Relaxed surfaces of Cu2Ga2Te3S (C2)

Miller indices refer to the conventional cell with roughly a = 13.1 Å, b = 5.9 Å, c = 5.9 Å, beta = 116.0°. A slab's termination, or an adsorbate's site, needn't be the most stable one. Unless it was free, the lattice is the bulk crystal's, which may come from another functional.

A (101) slab with O added as an adsorbate (8 Cu, 8 Ga, 1 O, 4 S and 12 Te atoms, net moment 0.2 μB), relaxed in RPBE with the first 16 atoms held:
33
Lattice="6.0013 0 0 0 16.777 0 0 0 21.0712" pbc="T T F"
Te 4.239 0.018 5.696
Te 4.352 4.397 5.921
Te 4.434 8.332 5.963
S 4.423 12.677 6.05
Cu 5.417 2.124 6.544
Ga 5.452 14.734 6.59
Ga 5.358 10.684 6.737
Cu 5.795 6.294 6.902
Cu 3.119 12.601 7.976
Te 1.458 2.073 8.132
Cu 3.298 0.142 8.157
Ga 2.984 4.316 8.159
Ga 2.879 8.192 8.17
Te 1.531 14.752 8.225
Te 1.49 10.557 8.304
S 1.5 6.292 8.387
S 4.395 0.202 10.161
Cu 5.828 10.694 10.336
Te 4.206 12.742 10.292
Ga 5.879 1.991 10.381
Te 4.47 4.356 10.445
Cu 0.268 6.314 10.419
Te 4.556 8.447 10.355
Ga 0.588 13.806 10.734
O 1.074 12.006 11.244
Cu 2.891 0.009 11.771
Cu 2.413 4.287 12.008
Ga 2.807 8.592 12.399
Ga 2.549 12.22 12.389
Te 1.369 2.019 12.573
Te 1.342 6.491 12.827
Te 1.681 14.794 12.963
S 2.915 10.413 13.734

A (101) slab with O added as an adsorbate (8 Cu, 8 Ga, 1 O, 4 S and 12 Te atoms), relaxed in RPBE with the first 16 atoms held:
33
Lattice="6.0013 0 0 0 16.777 0 0 0 21.0712" pbc="T T F"
Te 4.239 0.018 5.696
Te 4.352 4.397 5.921
Te 4.434 8.332 5.963
S 4.423 12.677 6.05
Cu 5.417 2.124 6.544
Ga 5.452 14.734 6.59
Ga 5.358 10.684 6.737
Cu 5.795 6.294 6.902
Cu 3.119 12.601 7.976
Te 1.458 2.073 8.132
Cu 3.298 0.142 8.157
Ga 2.984 4.316 8.159
Ga 2.879 8.192 8.17
Te 1.531 14.752 8.225
Te 1.49 10.557 8.304
S 1.5 6.292 8.387
S 4.489 0.115 10.157
Te 4.617 8.394 10.304
Te 4.452 12.656 10.304
Ga 5.998 2.058 10.404
Te 4.462 4.279 10.424
Cu 0.299 6.21 10.4
Ga 5.867 15.009 10.384
Cu 0.16 10.664 10.641
Cu 2.808 0.173 11.638
Ga 2.229 12.698 11.767
Cu 2.445 4.157 11.994
Ga 2.697 8.076 12.071
Te 1.359 15.01 12.602
Te 1.305 1.973 12.677
S 1.244 10.812 12.662
Te 1.231 6.194 12.873
O 2.454 9.739 12.965

A (101) slab with CO added as an adsorbate (1 C, 8 Cu, 8 Ga, 1 O, 4 S and 12 Te atoms), relaxed in RPBE with the first 16 atoms held:
34
Lattice="6.0013 0 0 0 16.777 0 0 0 21.0712" pbc="T T F"
Te 4.239 0.018 5.696
Te 4.352 4.397 5.921
Te 4.434 8.332 5.963
S 4.423 12.677 6.05
Cu 5.417 2.124 6.544
Ga 5.452 14.734 6.59
Ga 5.358 10.684 6.737
Cu 5.795 6.294 6.902
Cu 3.119 12.601 7.976
Te 1.458 2.073 8.132
Cu 3.298 0.142 8.157
Ga 2.984 4.316 8.159
Ga 2.879 8.192 8.17
Te 1.531 14.752 8.225
Te 1.49 10.557 8.304
S 1.5 6.292 8.387
S 4.506 0.08 10.189
Te 4.534 8.436 10.338
Te 4.498 12.601 10.256
Ga 0.011 2.081 10.416
Cu 0.249 6.218 10.368
Ga 5.885 14.969 10.403
Te 4.434 4.281 10.461
Cu 0.145 10.581 10.608
Cu 2.794 0.04 11.67
Ga 2.346 12.435 11.786
Ga 2.473 8.417 11.978
S 1.434 10.46 12.545
Te 1.36 1.944 12.65
Cu 2.871 4.148 12.624
Te 1.426 14.762 12.605
Te 1.256 6.338 12.78
C 3.822 4.139 14.229
O 4.286 4.123 15.281

A (101) slab with CO added as an adsorbate (1 C, 8 Cu, 8 Ga, 1 O, 4 S and 12 Te atoms), relaxed in RPBE with the first 16 atoms held:
34
Lattice="6.0013 0 0 0 16.777 0 0 0 21.0712" pbc="T T F"
Te 4.239 0.018 5.696
Te 4.352 4.397 5.921
Te 4.434 8.332 5.963
S 4.423 12.677 6.05
Cu 5.417 2.124 6.544
Ga 5.452 14.734 6.59
Ga 5.358 10.684 6.737
Cu 5.795 6.294 6.902
Cu 3.119 12.601 7.976
Te 1.458 2.073 8.132
Cu 3.298 0.142 8.157
Ga 2.984 4.316 8.159
Ga 2.879 8.192 8.17
Te 1.531 14.752 8.225
Te 1.49 10.557 8.304
S 1.5 6.292 8.387
S 4.451 0.076 10.233
Te 4.505 12.601 10.247
Te 4.525 8.401 10.343
Ga 5.987 2.028 10.406
Te 4.461 4.28 10.441
Cu 0.342 6.164 10.423
Ga 5.874 14.988 10.391
Cu 0.121 10.548 10.591
Ga 2.373 12.471 11.785
Cu 2.391 4.311 12.005
Ga 2.467 8.461 11.983
Cu 3.175 0.125 12.271
S 1.426 10.517 12.524
Te 1.36 2.018 12.629
Te 1.382 14.746 12.602
Te 1.223 6.422 12.879
C 4.057 0.006 13.921
O 4.39 16.77 15.023

A (101) slab (8 Cu, 8 Ga, 4 S and 12 Te atoms), relaxed in RPBE with the first 16 atoms held:
32
Lattice="6.0013 0 0 0 16.777 0 0 0 21.0712" pbc="T T F"
Te 4.239 0.018 5.696
Te 4.352 4.397 5.921
Te 4.434 8.332 5.963
S 4.423 12.677 6.05
Cu 5.417 2.124 6.544
Ga 5.452 14.734 6.59
Ga 5.358 10.684 6.737
Cu 5.795 6.294 6.902
Cu 3.119 12.601 7.976
Te 1.458 2.073 8.132
Cu 3.298 0.142 8.157
Ga 2.984 4.316 8.159
Ga 2.879 8.192 8.17
Te 1.531 14.752 8.225
Te 1.49 10.557 8.304
S 1.5 6.292 8.387
S 4.492 0.076 10.191
Te 4.527 8.414 10.344
Te 4.501 12.606 10.254
Ga 5.984 2.06 10.413
Te 4.448 4.297 10.445
Cu 0.322 6.195 10.42
Ga 5.89 14.972 10.404
Cu 0.125 10.562 10.598
Cu 2.783 0.079 11.681
Ga 2.373 12.471 11.808
Cu 2.38 4.282 12.011
Ga 2.456 8.449 11.977
S 1.424 10.505 12.531
Te 1.346 1.992 12.644
Te 1.429 14.786 12.614
Te 1.23 6.402 12.878
